Relaxed surfaces of In3GaO6 (R3)

Miller indices refer to the conventional cell with roughly a = 5.4 Å, c = 14.2 Å. A slab's termination, or an adsorbate's site, needn't be the most stable one. Unless it was free, the lattice is the bulk crystal's, which may come from another functional.

A (0001) slab (3 Ga, 9 In and 18 O atoms), relaxed in r2SCAN with the first 12 atoms held:
30
Lattice="5.3793 0 0 -2.6897 4.6586 0 0 0 27.959" pbc="T T F"
In 0 0 11.3
Ga 0 3.106 11.914
O -0.712 1.51 12.818
O 1.738 3.287 12.818
O -1.026 4.52 12.818
In 2.69 1.553 13.618
In 0 0 14.363
O 3.491 0.238 15.265
O 1.15 1.517 15.265
O 3.428 2.904 15.265
In 0 3.106 16.044
Ga 2.69 1.553 16.659
Ga 0 0 7.923
O 1.768 0.112 8.028
O 4.398 1.475 8.028
O 1.903 3.072 8.028
In 0 3.106 8.915
In 2.69 1.553 9.413
O 0.827 1.765 10.467
O -1.575 3.06 10.467
O 0.748 4.493 10.467
O -0.961 1.697 17.56
O 1.7 2.978 17.56
O -0.739 4.642 17.56
In 0 0 18.567
In 0 3.106 19.054
O 0.718 1.436 20.018
O -1.804 3.319 20.018
O 1.087 4.562 20.018
In 2.69 1.553 20.123

A (01-12) slab (3 Ga, 9 In and 18 O atoms), relaxed in r2SCAN with the first 10 atoms held:
30
Lattice="5.3793 0 0 0 5.6706 0 0 0 24.5463" pbc="T T F"
O 1.978 1.516 11.068
O 0.738 4.327 11.241
In 0 2.209 11.47
In 2.69 5.089 11.5
O 4.353 0.613 12.447
O 3.84 3.567 12.402
Ga 0 4.753 13.135
In 2.69 1.982 13.177
O 0.801 2.866 13.472
O 1.738 5.608 13.478
O 4.682 3.978 7.24
O 3.424 1.144 7.328
In 2.825 4.809 7.646
In 5.27 1.999 7.661
O 1.143 0.45 8.392
O 1.68 3.172 8.45
Ga 2.691 1.636 9.201
In 0.034 4.536 9.27
O 4.418 2.481 9.613
O 3.507 5.42 9.609
O 4.659 4.656 14.938
O 3.465 1.784 15.078
In 0.055 2.555 15.444
In 2.663 5.33 15.427
O 1.13 0.978 16.378
O 1.689 3.702 16.437
Ga 2.885 2.211 16.88
In 5.243 5.103 17.059
O 4.438 3.182 17.312
O 3.477 0.464 17.376

A (10-17) slab (6 Ga, 18 In and 36 O atoms), relaxed in r2SCAN with the first 24 atoms held:
60
Lattice="5.3793 0 0 -2.6897 11.8604 0 0 0 26.5624" pbc="T T F"
O -0.712 4.774 11.279
In 2.69 1.281 11.41
O 0.801 11.188 11.409
Ga 0 2.95 11.468
O 1.664 6.284 11.938
O 0.738 1.153 12.206
In 2.69 11.045 12.33
O -0.951 7.414 12.431
In 0 9.324 12.392
O 3.84 2.425 12.761
O 1.978 9.043 13.142
O 0.801 3.597 13.272
In 0 5.55 13.274
Ga 2.69 7.219 13.332
O -1.026 10.554 13.802
O 3.428 5.423 14.069
In 2.69 3.454 14.194
In 0 1.733 14.255
O 1.738 11.684 14.295
O 1.15 6.695 14.624
O 1.978 1.453 15.006
O 3.491 7.867 15.136
In 2.69 9.82 15.137
Ga 0 11.489 15.195
O 3.969 0.923 7.171
O 0.964 2.413 7.674
In 2.901 2.195 8.26
In 0.07 0.588 8.48
O 3.535 4.177 8.498
In 0.169 4.006 8.578
O 1.895 10.478 8.765
O 1.072 5.738 9.059
O 1.984 0.283 9.344
O 3.544 6.998 9.554
In 2.682 8.786 9.666
Ga 0.261 10.595 9.699
O 4.402 1.897 10.092
In 2.712 5.085 10.276
O 0.675 8.752 10.299
O 1.648 3.165 10.518
In -0.006 6.761 10.487
O -1.524 9.987 10.923
O 4.265 2.929 15.676
O 0.761 9.707 16.01
In 2.738 6.018 16.071
O 1.823 4.097 16.2
In 0.013 7.662 16.235
O -1.547 11.079 16.443
Ga 0.027 3.945 16.768
O -0.724 5.608 16.881
O 3.63 0.433 17.03
In 2.462 2.124 17.022
O 1.75 7.235 17.502
O 0.548 2.467 17.828
In 0.052 0.289 18.043
O -0.95 8.553 18.019
In -0.046 10.484 18.043
Ga 2.651 8.622 18.183
O 1.91 10.142 18.75
O 1.745 0.131 19.099

A (10-14) slab (4 Ga, 12 In and 24 O atoms), relaxed in r2SCAN with the first 18 atoms held:
40
Lattice="5.3793 0 0 0 7.8162 0 0 0 25.7725" pbc="T T F"
O 3.491 6.938 10.774
O 1.738 3.029 10.868
In 2.69 1.018 11.241
In 2.69 4.893 11.284
In 0 6.579 11.635
Ga 0 2.625 11.696
O 4.667 4.441 11.946
O 0.738 0.704 11.983
O 3.84 1.807 12.826
O 1.664 5.751 12.947
O 0.801 2.824 13.602
O 4.428 6.731 13.695
In 0 0.779 14.112
In 0 4.72 14.069
In 2.69 2.465 14.463
Ga 2.69 6.327 14.523
O 1.978 0.327 14.774
O 3.428 4.407 14.811
O 3.813 2.025 7.217
O 0.8 3.327 7.997
O 4.489 6.99 8.07
In 5.294 1.231 8.31
In 5.311 5.072 8.478
In 2.677 2.828 8.656
O 1.865 0.634 9.028
Ga 2.843 6.806 8.99
O 3.329 4.841 9.102
O 1.157 5.929 9.979
O 4.337 2.005 10.163
O 1.195 5.582 15.631
O 4.287 1.565 15.793
O 1.853 2.615 16.544
O 3.673 6.59 16.593
In 2.558 0.507 16.864
In 2.759 4.533 17.029
Ga 0.079 2.286 17.101
In 0.14 6.145 17.456
O 4.683 3.87 17.576
O 0.647 0.554 17.718
O 1.735 5.535 18.482
